Relaxed surfaces of ThNbC2 (R-3m)

Miller indices refer to the conventional cell with roughly a = 3.4 Å, c = 17.1 Å. A slab's termination, or an adsorbate's site, needn't be the most stable one. Unless it was free, the lattice is the bulk crystal's, which may come from another functional.

A (10-14) slab (12 C, 6 Nb and 6 Th atoms), relaxed in r2SCAN:
24
Lattice="3.3906 0 0 0 7.0366 0 0 0 28.0879" pbc="T T F"
Th 1.695 2.109 7.806
C 0 4.107 7.995
C 0 0.191 8.08
Nb 1.695 5.709 8.237
C 1.695 5.782 10.244
C 1.695 1.879 10.33
Nb 0 0.355 10.407
Th 0 3.764 10.464
C 0 0.364 12.635
Nb 1.695 1.913 12.885
Th 1.695 5.439 12.85
C 0 3.47 13.019
C 1.695 1.933 15.069
Nb 0 3.49 15.203
Th 0 7 15.238
C 1.695 5.039 15.453
Th 1.695 1.639 17.624
Nb 1.695 5.048 17.681
C 0 3.524 17.758
C 0 6.657 17.844
Nb 0 6.73 19.851
C 1.695 5.212 20.008
C 1.695 1.295 20.092
Th 0 3.293 20.282
